Relaxed structures from a DFT study of self-trapped holes (a peroxide at charge +2) in amorphous In-Ga-Zn oxide (In:Ga:Zn = 3:1:1)

They can include metastable forms and reference structures, such as a clean host or a free molecule. Learned potentials proposed many of the starting structures, and made any amorphous part.

A periodic cell (Ga14In42O98Zn14, charge +2), relaxed in r2SCAN:
168
Lattice="13.0419 0 0 0 13.0419 0 0 0 13.0419" pbc="T T T"
In 4.767 0.719 0.056
In 7.955 12.632 0.099
O 3.044 4.21 0.164
O 1.702 6.912 0.215
O 9.982 12.245 0.298
In 6.918 9.688 0.415
O 11.38 1.506 0.796
In 5.047 4.433 0.802
O 5.017 6.557 0.801
O 7.532 4.353 0.877
In 12.927 6.06 0.938
In 3.359 8.143 0.913
O 9.163 9.437 0.887
O 11.301 4.548 1
O 6.321 11.644 1.065
O 5.634 2.421 1.233
Ga 9.43 4.769 1.228
In 1.655 11.122 1.173
O 1.425 2.236 1.284
In 12.541 2.957 1.722
O 8.117 0.99 1.808
O 3.885 0.415 1.871
O 9.145 6.492 1.936
In 6.949 6.876 1.867
In 10.146 10.892 1.934
Ga 7.426 2.781 2.012
Zn 2.336 3.891 2.045
O 3.396 10.227 2.093
O 6.592 8.866 2.381
O 9.271 3.362 2.53
O 0.619 4.662 2.486
In 4.874 11.705 2.528
Zn 2.105 0.936 2.591
In 10.109 1.329 2.553
O 12.099 10.255 2.653
O 4.051 4.192 2.755
O 12.709 7.188 2.776
O 3.125 7.446 2.834
O 1.314 12.277 2.792
O 10.851 12.533 3.225
In 4.748 2.06 3.325
O 8.488 11.264 3.357
O 6.188 5.974 3.537
Zn 7.527 0.111 3.569
O 11.663 2.442 3.59
O 6.663 2.848 3.721
Zn 9.812 6.33 3.694
O 5.663 0.126 3.881
Ga 0.099 5.788 3.874
In 3.601 9.171 3.9
In 12.723 11.963 3.894
In 4.108 5.951 3.967
In 12.053 8.759 3.977
O 2.841 1.86 4.093
In 7.241 9.707 4.176
O 5.209 10.507 4.32
O 9.92 8.219 4.391
Zn 10.314 3.763 4.47
O 11.446 5.492 4.619
O 8.997 0.852 4.66
O 8.783 5.059 4.823
In 6.733 4.516 4.972
O 1.516 5.775 5.074
O 2.007 9.718 5.146
In 9.754 11.929 5.135
Zn 12.34 1.933 5.371
O 3.799 7.584 5.374
Zn 5.056 12.118 5.527
O 0.294 0.197 5.57
O 4.725 4.699 5.567
O 11.688 11.097 5.602
O 12.798 7.922 5.659
O 6.905 8.306 5.744
O 9.799 7.912 5.843
O 8.305 10.635 5.935
O 0.856 2.841 5.992
O 3.207 12.481 6.006
In 2.313 1.312 6.092
In 1.809 7.768 6.061
O 10.756 2.79 6.224
Zn 8.55 6.319 6.317
Ga 1.198 4.541 6.417
Zn 5.135 8.456 6.443
In 11.436 6.649 6.526
Ga 2.637 10.836 6.512
In 8.98 1.69 6.617
O 6.316 12.908 6.711
O 4.162 2.201 6.772
O 7.092 2.603 6.871
Zn 8.374 9.021 6.882
Ga 12.804 11.966 6.873
O 6.999 5.585 7.099
O 4.274 10.188 7.115
Ga 4.203 4.038 7.171
O 9.415 12.793 7.279
Ga 5.685 1.409 7.392
O 12.769 5.202 7.402
Zn 7.683 11.788 7.396
O 9.956 5.529 7.548
O 1.089 10.849 7.518
O 2.489 4.463 7.688
O 1.704 7.404 8.072
In 11.202 3.745 8.153
O 4.651 7.747 8.257
O 12.174 12.895 8.301
In 7.424 3.985 8.447
O 1.908 1.254 8.505
O 8.34 8.025 8.464
O 9.333 2.751 8.617
O 11.459 7.736 8.566
O 5.259 4.207 8.674
In 6.484 6.896 8.727
O 6.925 10.874 8.922
Zn 1.642 3.179 8.953
O 12.738 2.734 9.149
In 0.02 6.447 9.098
In 4.949 9.896 9.099
O 5.302 1.069 9.197
In 10.322 12.494 9.243
O 9.982 10.458 9.291
In 9.718 6.568 9.436
Ga 3.023 7.596 9.382
Zn 1.281 10.326 9.402
Ga 0.072 0.924 9.562
In 3.344 0.279 9.715
Ga 11.175 9.167 9.774
O 11.371 5.233 9.919
O 7.851 5.63 9.862
O 2.977 9.4 9.937
O 8.549 0.245 10.095
O 1.553 12.126 10.076
In 8.16 9.568 10.174
Ga 8.798 2.031 10.3
O 7.151 2.939 10.324
O 6.298 8.451 10.251
O 4.554 11.627 10.345
In 6.525 12.518 10.301
O 12.814 9.566 10.425
In 4.865 3.222 10.474
O 2.65 3.823 10.491
O 1.23 6.974 10.595
O 3.865 6.666 10.749
O 11.478 0.319 10.793
O 9.835 8.249 10.837
O 0.834 1.251 11.319
O 3.776 1.625 11.485
O 9.582 3.039 11.602
In 7.8 4.472 11.73
In 2.341 5.566 11.72
O 7.544 10.889 11.732
In 11.288 4.278 11.802
O 5.679 4.734 11.799
Zn 3.585 10.42 11.763
Ga 1.27 12.567 11.821
In 5.56 7.212 11.854
In 0.485 8.385 12.02
O 6.537 0.614 12.052
In 1.888 2.724 12.229
O 0.311 4.387 12.354
O 9.533 5.564 12.41
Ga 11.493 0.085 12.642
O 4.799 9.12 12.694
O 2.868 12.134 12.69
O 11.849 7.468 12.852
O 7.426 7.602 12.874
O 1.933 9.561 12.882
In 9.698 7.668 12.962
O 13.014 12.029 12.993

A periodic cell (Ga14In42O98Zn14, charge +2), relaxed in HSE06:
168
Lattice="13.0419 0 0 0 13.0419 0 0 0 13.0419" pbc="T T T"
In 4.758 0.803 0.04
O 3.041 4.206 0.145
In 7.949 12.618 0.109
O 1.704 6.901 0.22
O 9.964 12.242 0.327
In 6.968 9.676 0.431
O 11.374 1.494 0.808
In 5.031 4.454 0.799
O 5.033 6.56 0.792
O 7.557 4.318 0.852
In 12.929 6.049 0.931
In 3.348 8.154 0.909
O 9.196 9.424 0.888
O 11.296 4.539 0.986
O 6.406 11.592 1.127
O 5.617 2.45 1.23
Ga 9.428 4.76 1.221
In 1.657 11.136 1.156
O 1.409 2.245 1.266
In 12.527 2.949 1.717
O 3.893 0.402 1.823
O 8.118 0.999 1.809
O 9.13 6.469 1.938
In 6.954 6.889 1.861
Ga 7.435 2.782 2.006
Zn 2.327 3.891 2.028
In 10.125 10.891 1.959
O 3.381 10.254 2.102
O 6.642 8.86 2.393
O 9.277 3.358 2.534
O 0.602 4.652 2.476
In 4.883 11.703 2.487
Zn 2.108 0.919 2.552
In 10.108 1.326 2.55
O 4.035 4.218 2.746
O 12.043 10.248 2.708
O 12.712 7.165 2.772
O 3.172 7.472 2.823
O 1.25 12.287 2.753
O 10.835 12.542 3.233
In 4.753 2.062 3.298
O 8.496 11.255 3.387
O 6.196 5.968 3.513
Zn 7.535 0.108 3.569
O 11.663 2.435 3.583
O 6.648 2.858 3.702
Zn 9.784 6.305 3.7
O 5.659 0.132 3.832
Ga 0.084 5.763 3.869
In 3.585 9.191 3.9
In 12.697 11.966 3.9
In 4.133 5.969 3.954
In 12.038 8.712 3.959
O 2.861 1.84 4.051
In 7.217 9.729 4.188
O 5.192 10.519 4.292
O 9.931 8.173 4.422
Zn 10.321 3.744 4.477
O 11.439 5.488 4.626
O 8.99 0.846 4.69
O 8.771 5.025 4.833
In 6.729 4.521 4.941
O 1.482 5.779 5.081
O 2.017 9.706 5.166
In 9.746 11.937 5.154
Zn 12.351 1.942 5.372
O 3.781 7.58 5.36
Zn 5.038 12.152 5.479
O 0.302 0.202 5.564
O 4.747 4.711 5.56
O 11.674 11.15 5.623
O 12.796 7.937 5.657
O 6.87 8.348 5.742
O 9.801 7.865 5.836
O 8.321 10.635 5.949
In 2.328 1.311 6.043
O 0.886 2.842 5.96
O 3.192 12.477 5.984
In 1.804 7.761 6.063
O 10.759 2.783 6.241
Ga 1.198 4.539 6.419
Zn 8.594 6.23 6.358
Zn 5.1 8.457 6.449
In 11.463 6.654 6.531
Ga 2.633 10.841 6.52
In 8.988 1.688 6.641
O 4.171 2.182 6.742
O 6.301 12.896 6.683
O 7.101 2.575 6.908
Zn 8.378 8.988 6.851
Ga 12.805 11.992 6.881
Ga 4.21 4.013 7.143
O 7.006 5.582 7.13
O 4.248 10.179 7.144
O 9.403 12.805 7.314
Ga 5.685 1.387 7.394
O 12.782 5.207 7.414
Zn 7.666 11.789 7.39
O 1.084 10.867 7.517
O 10.005 5.536 7.565
O 2.504 4.445 7.663
O 1.725 7.388 8.071
In 11.203 3.749 8.165
O 4.683 7.746 8.275
O 12.172 12.903 8.317
O 1.921 1.252 8.524
In 7.393 3.973 8.463
O 8.362 8.035 8.471
O 9.332 2.774 8.624
O 11.472 7.74 8.577
O 5.241 4.149 8.662
In 6.528 6.928 8.729
Zn 1.66 3.177 8.942
O 6.925 10.882 8.937
O 12.747 2.74 9.121
In 0.025 6.458 9.101
In 4.955 9.907 9.106
O 5.303 1.018 9.184
O 9.994 10.472 9.335
In 10.321 12.504 9.265
In 9.729 6.572 9.443
Ga 3.049 7.599 9.375
Zn 1.282 10.328 9.401
Ga 0.096 0.939 9.54
In 3.351 0.277 9.726
Ga 11.178 9.168 9.785
O 11.378 5.246 9.925
O 7.862 5.63 9.857
O 2.987 9.396 9.933
O 8.546 0.263 10.114
O 1.566 12.126 10.073
In 8.169 9.583 10.177
Ga 8.797 2.048 10.299
O 7.144 2.946 10.338
O 6.314 8.459 10.256
In 6.524 12.519 10.307
O 12.821 9.548 10.431
O 4.559 11.623 10.351
In 4.835 3.271 10.489
O 2.635 3.848 10.496
O 1.223 6.969 10.601
O 11.467 0.316 10.809
O 3.87 6.677 10.761
O 9.838 8.246 10.837
O 0.843 1.257 11.3
O 3.775 1.656 11.465
O 9.586 3.064 11.588
In 7.801 4.479 11.724
In 2.347 5.582 11.72
O 7.559 10.878 11.744
In 11.276 4.303 11.8
O 5.681 4.731 11.806
Zn 3.581 10.426 11.764
Ga 1.241 12.568 11.804
In 5.556 7.253 11.861
In 0.485 8.374 12.023
O 6.516 0.569 12.077
In 1.849 2.75 12.214
O 0.295 4.393 12.349
O 9.529 5.578 12.409
Ga 11.473 0.072 12.651
O 4.788 9.124 12.712
O 2.831 12.125 12.671
O 11.858 7.463 12.863
O 7.425 7.611 12.879
O 1.911 9.543 12.911
In 9.71 7.666 12.958
O 12.999 12.025 12.98

A periodic cell (Ga14In42O98Zn14, charge +1, net moment 1 μB), relaxed in r2SCAN:
168
Lattice="13.0419 0 0 0 13.0419 0 0 0 13.0419" pbc="T T T"
O 3.047 4.23 0.149
In 7.961 12.548 0.14
O 1.684 6.922 0.229
In 6.888 9.632 0.378
O 9.989 12.202 0.402
O 11.377 1.485 0.792
In 5.046 4.449 0.769
O 5.018 6.562 0.842
O 9.103 9.477 0.753
O 7.51 4.488 0.949
In 3.341 8.136 0.916
O 11.323 4.578 1.024
In 12.917 6.088 0.974
O 5.684 2.463 1.119
O 6.291 11.57 1.076
O 1.416 2.294 1.252
Ga 9.472 4.856 1.34
In 1.445 11.003 1.312
In 12.522 2.953 1.723
O 3.923 0.516 1.819
O 8.116 0.999 1.767
Ga 7.461 2.801 1.947
In 6.941 6.788 1.89
Zn 2.353 3.945 2.039
In 10.121 10.734 2.025
O 9.135 6.556 2.072
O 3.339 10.181 2.088
O 6.659 8.801 2.392
Zn 2.118 1.021 2.507
In 10.115 1.22 2.533
O 9.295 3.354 2.476
O 0.628 4.643 2.49
O 12.803 10.347 2.528
In 4.755 11.724 2.456
O 4.096 4.22 2.733
O 12.731 7.155 2.817
O 3.167 7.402 2.849
O 1.495 12.367 2.866
In 4.741 2.052 3.219
O 10.903 12.385 3.197
O 8.382 11.41 3.362
Zn 7.474 0.223 3.579
O 11.672 2.338 3.57
O 6.652 2.742 3.638
Zn 9.716 7.474 3.59
O 10.347 9.268 3.56
O 6.302 5.944 3.708
O 5.604 0.108 3.83
Ga 0.09 5.732 3.902
In 12.375 8.913 3.887
In 3.56 9.151 3.895
In 12.834 12.052 3.89
O 2.858 1.931 4.041
In 4.165 5.932 4.014
In 7.171 9.865 4.083
O 5.137 10.516 4.274
Zn 10.38 3.742 4.368
O 9.053 0.841 4.58
O 11.542 5.297 4.697
In 6.67 4.27 5.049
O 1.554 5.772 5.076
In 9.769 11.879 5.103
O 1.981 9.687 5.166
O 8.713 3.997 5.341
Zn 12.39 1.943 5.385
O 3.804 7.581 5.394
O 9.547 7.341 5.515
Zn 5.003 12.141 5.455
O 0.375 0.232 5.596
O 4.68 4.596 5.582
O 12.78 7.93 5.63
O 11.748 11.184 5.603
O 6.754 8.436 5.696
O 8.338 10.442 5.924
In 2.331 1.318 6.003
O 0.914 2.862 5.975
O 3.175 12.461 5.969
In 1.781 7.727 6.068
Zn 8.721 5.722 6.213
O 10.913 2.656 6.354
Ga 1.19 4.562 6.437
In 11.38 6.625 6.4
In 8.976 1.85 6.464
Zn 5.022 8.537 6.499
Ga 2.597 10.837 6.523
Zn 8.56 8.664 6.602
O 6.289 12.81 6.66
O 4.122 2.122 6.848
O 6.991 2.514 6.935
Ga 12.817 12.03 6.895
O 7.026 5.56 7.092
Ga 4.167 3.963 7.208
O 4.211 10.195 7.179
O 9.348 12.816 7.171
Zn 7.692 11.703 7.329
Ga 5.662 1.286 7.416
O 12.779 5.237 7.406
O 10.054 5.451 7.606
O 1.08 10.89 7.553
O 2.477 4.457 7.719
O 1.709 7.422 8.078
In 11.228 3.712 8.183
O 4.664 7.74 8.278
O 12.168 12.942 8.32
O 8.351 8.057 8.388
In 7.382 3.948 8.467
O 11.42 7.783 8.479
O 1.854 1.238 8.612
O 9.284 2.78 8.621
O 5.232 4.2 8.689
In 6.538 6.914 8.675
O 6.896 10.874 8.891
Zn 1.62 3.169 8.968
In 13.017 6.508 9.064
O 5.301 0.963 9.209
In 4.939 9.887 9.172
In 10.285 12.554 9.165
O 12.726 2.759 9.275
O 9.976 10.506 9.259
In 9.717 6.585 9.377
Ga 3.012 7.593 9.399
Zn 1.285 10.333 9.43
Ga 0.051 0.927 9.646
In 3.33 0.256 9.747
Ga 11.159 9.198 9.707
O 7.864 5.636 9.857
O 11.376 5.308 9.967
O 2.969 9.387 9.955
O 8.54 0.271 10.066
In 8.163 9.581 10.097
O 6.319 8.429 10.247
O 1.576 12.09 10.174
Ga 8.767 2.057 10.303
In 6.541 12.487 10.309
O 7.108 2.957 10.383
O 12.793 9.551 10.393
O 4.55 11.604 10.42
In 4.84 3.281 10.508
O 2.64 3.84 10.5
O 1.188 6.991 10.587
O 11.443 0.293 10.804
O 3.827 6.662 10.773
O 9.829 8.264 10.782
O 0.809 1.219 11.407
O 3.778 1.65 11.468
O 9.561 3.095 11.59
In 2.271 5.576 11.719
O 7.527 10.871 11.694
In 11.283 4.32 11.816
In 7.823 4.526 11.758
O 5.699 4.812 11.788
In 5.552 7.179 11.843
Zn 3.548 10.449 11.844
Ga 1.303 12.549 11.921
In 0.462 8.403 12.013
O 6.583 0.568 12.066
In 1.872 2.738 12.219
O 0.312 4.416 12.355
O 9.54 5.595 12.501
Ga 11.469 0.036 12.655
O 4.789 9.092 12.693
O 2.876 12.128 12.803
O 7.407 7.545 12.875
O 11.833 7.514 12.894
In 9.677 7.704 12.9
O 1.912 9.57 12.877
In 4.794 0.725 13.039
O 12.989 12.001 13.019

A periodic cell (Ga14In42O98Zn14, charge +1, net moment 1 μB), relaxed in HSE06:
168
Lattice="13.0419 0 0 0 13.0419 0 0 0 13.0419" pbc="T T T"
O 3.055 4.22 0.116
O 1.681 6.906 0.243
In 7.956 12.532 0.152
In 6.924 9.609 0.389
O 9.965 12.194 0.422
O 9.129 9.466 0.744
O 11.367 1.46 0.811
In 5.032 4.483 0.768
O 7.546 4.464 0.917
O 5.037 6.572 0.85
In 3.325 8.145 0.92
O 11.322 4.557 0.998
In 12.91 6.07 0.962
O 5.689 2.511 1.107
O 6.375 11.508 1.135
O 1.393 2.316 1.21
Ga 9.477 4.852 1.327
In 1.447 11.019 1.321
In 12.503 2.933 1.723
O 3.967 0.52 1.761
O 8.124 1.01 1.766
Ga 7.488 2.81 1.935
In 6.955 6.786 1.89
Zn 2.345 3.945 2.011
O 9.129 6.533 2.077
O 3.337 10.219 2.117
In 10.062 10.739 2.051
Zn 2.147 1.024 2.414
O 6.753 8.783 2.421
In 4.777 11.724 2.409
In 10.119 1.197 2.542
O 9.306 3.36 2.482
O 0.611 4.622 2.473
O 12.908 10.32 2.611
O 4.083 4.244 2.713
O 12.714 7.108 2.808
O 3.212 7.431 2.845
O 1.408 12.439 2.81
In 4.76 2.057 3.18
O 10.901 12.363 3.199
O 8.399 11.425 3.392
O 10.372 9.248 3.528
Zn 7.479 0.244 3.586
O 11.661 2.327 3.566
O 6.654 2.741 3.612
Zn 9.7 7.473 3.585
O 6.315 5.933 3.687
O 5.598 0.108 3.78
Ga 0.08 5.692 3.891
In 12.377 8.858 3.856
In 3.557 9.166 3.904
In 12.822 12.036 3.906
O 2.88 1.938 3.958
In 4.202 5.942 3.993
In 7.174 9.902 4.077
O 5.152 10.508 4.255
Zn 10.35 3.731 4.357
O 9.058 0.846 4.599
O 11.543 5.268 4.703
In 6.681 4.276 5.002
O 1.523 5.762 5.077
In 9.76 11.899 5.134
O 2.019 9.659 5.216
Zn 12.38 1.952 5.391
O 8.692 3.999 5.356
O 3.799 7.557 5.381
Zn 4.99 12.151 5.41
O 9.551 7.323 5.514
O 0.376 0.235 5.593
O 4.709 4.583 5.561
O 12.778 7.923 5.621
O 11.723 11.236 5.636
O 6.732 8.473 5.749
In 2.346 1.307 5.879
O 0.938 2.851 5.929
O 8.324 10.424 5.913
O 3.157 12.446 5.91
In 1.778 7.701 6.064
Zn 8.718 5.71 6.25
O 10.9 2.647 6.375
Ga 1.182 4.544 6.431
In 11.395 6.604 6.38
In 8.969 1.841 6.492
Ga 2.601 10.846 6.547
Zn 4.931 8.53 6.55
Zn 8.658 8.678 6.62
O 6.299 12.808 6.592
O 4.111 2.078 6.806
Ga 12.816 12.061 6.914
O 6.992 2.485 6.965
O 7.022 5.575 7.128
Ga 4.167 3.917 7.163
O 4.201 10.215 7.233
O 9.33 12.819 7.192
Zn 7.664 11.698 7.322
Ga 5.655 1.252 7.4
O 12.788 5.234 7.412
O 10.082 5.472 7.608
O 1.081 10.92 7.562
O 2.486 4.416 7.684
O 1.732 7.39 8.074
In 11.21 3.72 8.185
O 4.688 7.732 8.318
O 12.16 12.952 8.348
O 8.376 8.077 8.4
In 7.343 3.943 8.471
O 11.429 7.794 8.488
O 9.265 2.811 8.624
O 1.834 1.23 8.705
O 5.202 4.133 8.665
In 6.579 6.948 8.687
O 6.895 10.872 8.906
Zn 1.623 3.16 8.954
In 13.017 6.519 9.056
O 5.294 0.849 9.163
In 4.938 9.898 9.21
In 10.275 12.561 9.183
O 12.709 2.781 9.267
O 9.985 10.517 9.289
In 9.727 6.593 9.377
Ga 3.025 7.587 9.404
Zn 1.288 10.328 9.435
Ga 0.033 0.963 9.657
Ga 11.162 9.201 9.721
In 3.337 0.246 9.774
O 7.875 5.643 9.852
O 11.376 5.329 9.966
O 2.975 9.371 9.957
O 8.532 0.293 10.065
In 8.171 9.595 10.11
O 1.64 12.049 10.213
Ga 8.745 2.08 10.297
O 6.332 8.435 10.262
In 6.543 12.477 10.317
O 7.086 2.977 10.393
O 12.796 9.544 10.406
In 4.782 3.39 10.528
O 2.609 3.873 10.499
O 4.564 11.589 10.472
O 1.171 6.995 10.589
O 11.424 0.297 10.819
O 3.821 6.661 10.794
O 9.831 8.266 10.784
O 0.796 1.209 11.418
O 3.793 1.697 11.439
O 9.559 3.122 11.568
In 7.828 4.541 11.746
In 2.251 5.593 11.724
O 7.539 10.863 11.703
In 11.271 4.342 11.801
O 5.707 4.846 11.795
In 5.543 7.207 11.857
Zn 3.535 10.47 11.878
Ga 1.266 12.532 11.924
In 0.461 8.4 12.02
O 6.587 0.535 12.082
In 1.83 2.759 12.192
O 0.298 4.431 12.33
O 9.544 5.613 12.495
Ga 11.448 0.016 12.666
O 4.784 9.093 12.726
O 2.808 12.112 12.842
O 7.405 7.549 12.883
O 11.843 7.512 12.902
In 9.693 7.707 12.89
O 1.899 9.542 12.92
In 4.824 0.854 13.014
O 12.951 11.967 13.006

A periodic cell (Ga14In42O98Zn14, charge +1, net moment 1 μB), relaxed in HSE06:
168
Lattice="13.0419 0 0 0 13.0419 0 0 0 13.0419" pbc="T T T"
O 3.078 4.246 0.086
In 7.934 12.552 0.133
O 1.663 6.915 0.253
In 6.912 9.607 0.382
O 9.942 12.202 0.411
O 9.103 9.461 0.726
O 11.376 1.446 0.789
In 5.05 4.476 0.769
O 7.545 4.448 0.913
O 5.037 6.568 0.858
In 3.311 8.148 0.915
O 11.327 4.53 0.989
In 12.886 6.071 0.965
O 5.673 2.496 1.117
O 6.384 11.505 1.136
O 1.435 2.365 1.195
Ga 9.482 4.837 1.324
In 1.463 11.087 1.311
In 12.529 2.901 1.714
O 3.947 0.511 1.798
O 8.126 1.001 1.77
Ga 7.486 2.798 1.934
In 6.961 6.789 1.891
Zn 2.346 4.011 1.959
In 9.963 10.75 2.048
O 9.136 6.525 2.069
O 3.316 10.31 2.155
O 6.758 8.786 2.425
In 4.821 11.736 2.435
Zn 2.162 1.09 2.488
In 10.134 1.171 2.52
O 9.309 3.346 2.476
O 0.605 4.628 2.464
O 1.031 12.71 2.499
O 4.071 4.248 2.714
O 12.642 7.085 2.822
O 3.212 7.459 2.84
O 0.155 10.288 2.796
In 4.76 2.063 3.202
O 10.88 12.315 3.187
O 8.366 11.413 3.411
O 10.415 9.257 3.48
Zn 7.488 0.257 3.603
O 11.664 2.308 3.553
O 6.659 2.742 3.614
Zn 9.746 7.477 3.559
O 6.318 5.934 3.682
O 5.613 0.114 3.804
Ga 0.068 5.675 3.892
In 12.398 8.849 3.884
In 3.525 9.191 3.905
In 12.82 12.044 3.908
O 2.915 1.892 4.045
In 4.207 5.95 3.986
In 7.157 9.879 4.104
Zn 10.348 3.709 4.343
O 5.147 10.501 4.277
O 9.077 0.837 4.601
O 11.552 5.228 4.726
In 6.689 4.282 4.999
O 1.52 5.754 5.069
In 9.758 11.887 5.138
O 8.699 3.998 5.349
O 2.032 9.642 5.264
Zn 12.386 1.94 5.376
O 3.802 7.552 5.372
Zn 4.984 12.155 5.427
O 9.571 7.324 5.494
O 0.385 0.214 5.592
O 4.72 4.588 5.557
O 12.785 7.906 5.645
O 11.711 11.229 5.643
O 6.733 8.454 5.768
O 0.929 2.841 5.941
O 8.332 10.408 5.92
O 3.146 12.43 5.91
In 2.343 1.3 5.986
In 1.787 7.68 6.077
Zn 8.73 5.712 6.234
O 10.908 2.63 6.373
Ga 1.182 4.537 6.425
In 11.402 6.585 6.382
In 8.98 1.831 6.495
Zn 4.922 8.526 6.55
Zn 8.676 8.662 6.622
Ga 2.606 10.836 6.578
O 6.306 12.803 6.599
O 4.138 2.086 6.825
Ga 12.812 12.045 6.913
O 7.01 2.482 6.97
O 7.036 5.576 7.121
Ga 4.184 3.928 7.162
O 4.215 10.215 7.247
O 9.325 12.812 7.201
Zn 7.665 11.682 7.326
Ga 5.676 1.252 7.408
O 12.796 5.227 7.422
O 10.082 5.467 7.605
O 1.073 10.91 7.573
O 2.495 4.413 7.669
O 1.737 7.375 8.085
In 11.219 3.713 8.177
O 4.688 7.726 8.32
O 12.155 12.947 8.34
O 8.378 8.072 8.402
In 7.357 3.945 8.47
O 11.429 7.79 8.501
O 1.857 1.228 8.628
O 9.278 2.804 8.627
O 5.215 4.155 8.668
In 6.581 6.943 8.684
Zn 1.632 3.157 8.941
O 6.897 10.866 8.911
In 13.017 6.516 9.066
O 5.301 0.848 9.166
In 4.945 9.891 9.218
In 10.268 12.558 9.184
O 12.723 2.773 9.251
O 9.984 10.514 9.298
In 9.732 6.589 9.377
Ga 3.027 7.59 9.409
Zn 1.284 10.326 9.443
Ga 0.025 0.958 9.639
Ga 11.162 9.199 9.73
In 3.339 0.253 9.757
O 7.881 5.64 9.85
O 11.376 5.317 9.964
O 2.974 9.373 9.963
O 8.527 0.287 10.087
In 8.171 9.592 10.114
O 1.635 12.068 10.178
Ga 8.749 2.075 10.297
O 6.332 8.427 10.267
In 6.534 12.476 10.319
O 7.091 2.975 10.389
O 12.793 9.55 10.415
In 4.784 3.401 10.527
O 2.607 3.882 10.482
O 4.556 11.588 10.465
O 1.159 7.015 10.602
O 11.415 0.312 10.806
O 3.813 6.667 10.804
O 9.827 8.262 10.788
O 0.809 1.215 11.385
O 3.784 1.707 11.426
O 9.559 3.114 11.572
In 7.834 4.536 11.742
In 2.234 5.604 11.72
O 7.524 10.865 11.699
In 11.274 4.328 11.799
O 5.717 4.851 11.792
In 5.54 7.196 11.862
Zn 3.537 10.473 11.873
Ga 1.256 12.533 11.895
In 0.458 8.423 12.039
O 6.534 0.531 12.089
In 1.838 2.767 12.177
O 0.303 4.44 12.315
O 9.549 5.605 12.495
O 4.778 9.094 12.737
Ga 11.444 13.036 12.65
O 2.819 12.149 12.806
O 7.401 7.541 12.884
O 11.836 7.53 12.914
In 9.687 7.698 12.89
O 1.909 9.564 12.935
O 12.925 11.9 12.914
In 4.76 0.831 13.021
